Relaxed crystal structures

CaNb3O6 (Immm), relaxed in PBEsol:
{"group": "Immm", "cell": {"a": 7.058, "b": 10.228, "c": 6.625}, "sites": [["Ca", "4j", 0.5, 0, 0.253], ["Nb", "4i", 0, 0, 0.1954], ["Nb", "8n", 0.2254, 0.2207, 0], ["O", "16o", 0.1967, 0.1347, 0.275], ["O", "4g", 0, 0.3391, 0], ["O", "4h", 0, 0.3405, 0.5]]}

YNb3O6 (Immm), relaxed in r2SCAN:
{"group": "Immm", "cell": {"a": 6.934, "b": 10.271, "c": 6.91}, "sites": [["Y", "4j", 0.5, 0, 0.2456], ["Nb", "4i", 0, 0, 0.193], ["Nb", "8n", 0.2117, 0.2274, 0], ["O", "16o", 0.2076, 0.1307, 0.2673], ["O", "4g", 0, 0.3643, 0], ["O", "4h", 0, 0.3514, 0.5]]}

NaNb3O6 (Immm), relaxed in r2SCAN:
{"group": "Immm", "cell": {"a": 7.11, "b": 10.317, "c": 6.511}, "sites": [["Na", "4j", 0.5, 0, 0.2663], ["Nb", "4i", 0, 0, 0.2006], ["Nb", "8n", 0.2291, 0.2202, 0], ["O", "16o", 0.1944, 0.1346, 0.2738], ["O", "4g", 0, 0.3268, 0], ["O", "4h", 0, 0.3333, 0.5]]}

LiNb3O6 (Immm), relaxed in r2SCAN:
{"group": "Immm", "cell": {"a": 7.08, "b": 10.159, "c": 6.485}, "sites": [["Li", "4j", 0.5, 0, 0.2801], ["Nb", "4i", 0, 0, 0.2013], ["Nb", "8n", 0.2293, 0.2213, 0], ["O", "16o", 0.1944, 0.1346, 0.2753], ["O", "4g", 0, 0.3353, 0], ["O", "4h", 0, 0.339, 0.5]]}

KNb3O6 (Immm), relaxed in r2SCAN:
{"group": "Immm", "cell": {"a": 7.212, "b": 10.636, "c": 6.53}, "sites": [["K", "4j", 0.5, 0, 0.2705], ["Nb", "4i", 0, 0, 0.2008], ["Nb", "8n", 0.2311, 0.2168, 0], ["O", "16o", 0.1905, 0.1356, 0.2727], ["O", "4g", 0, 0.3112, 0], ["O", "4h", 0, 0.3218, 0.5]]}

CaAlNb2O6 (Imm2), relaxed in r2SCAN:
{"group": "Imm2", "cell": {"a": 7.061, "b": 6.411, "c": 10.139}, "sites": [["Ca", "4d", 0, 0.7554, 0.5], ["Nb", "4d", 0, 0.2024, 0.0041], ["Nb", "4c", 0.233, 0, 0.2297], ["Al", "4c", 0.2482, 0, 0.7587], ["O", "8e", 0.1952, 0.2774, 0.1389], ["O", "8e", 0.1981, 0.2563, 0.869], ["O", "2a", 0, 0, 0.3364], ["O", "2a", 0, 0, 0.6883], ["O", "2b", 0, 0.5, 0.3331], ["O", "2b", 0, 0.5, 0.6633]]}

ScNbO3 (R32), relaxed in r2SCAN:
{"group": "R32", "cell": {"a": 5.396, "c": 14.03}, "sites": [["Nb", "6c", 0, 0, 0.095], ["Sc", "6c", 0, 0, 0.3974], ["O", "9d", 0.3153, 0, 0], ["O", "9e", 0.6973, 0, 0.5]]}

LaNb3O6 (Immm), relaxed in r2SCAN:
{"group": "Immm", "cell": {"a": 7.176, "b": 10.339, "c": 6.925}, "sites": [["La", "4j", 0.5, 0, 0.2451], ["Nb", "4i", 0, 0, 0.1833], ["Nb", "8n", 0.2286, 0.2239, 0], ["O", "16o", 0.1986, 0.1351, 0.2702], ["O", "4g", 0, 0.3394, 0], ["O", "4h", 0, 0.327, 0.5]]}

InNb3O6 (Immm), relaxed in r2SCAN:
{"group": "Immm", "cell": {"a": 7.256, "b": 10.732, "c": 6.467}, "sites": [["In", "4j", 0.5, 0, 0.2729], ["Nb", "4i", 0, 0, 0.2018], ["Nb", "8n", 0.2306, 0.2174, 0], ["O", "16o", 0.1914, 0.1355, 0.2757], ["O", "4g", 0, 0.3101, 0], ["O", "4h", 0, 0.3266, 0.5]]}

NaNb3O6 (P6322), relaxed in r2SCAN:
{"group": "P6_322", "cell": {"a": 5.104, "c": 12.031}, "sites": [["Na", "2c", "1/3", "2/3", 0.25], ["Nb", "6g", 0.3236, 0, 0], ["O", "12i", 0.658, -0.004, 0.1007]]}

NaNb3O6 (C2/m), relaxed in r2SCAN:
{"group": "C2/m", "cell": {"a": 15.199, "b": 3.077, "c": 6.208, "beta": 106.27}, "sites": [["Na", "2d", 0, 0.5, 0.5], ["Nb", "2a", 0, 0, 0], ["Nb", "4i", 0.6541, 0, -0.0061], ["O", "4i", 0.9083, 0, 0.2225], ["O", "4i", 0.5736, 0, 0.2058], ["O", "4i", 0.2346, 0, 0.1525]]}
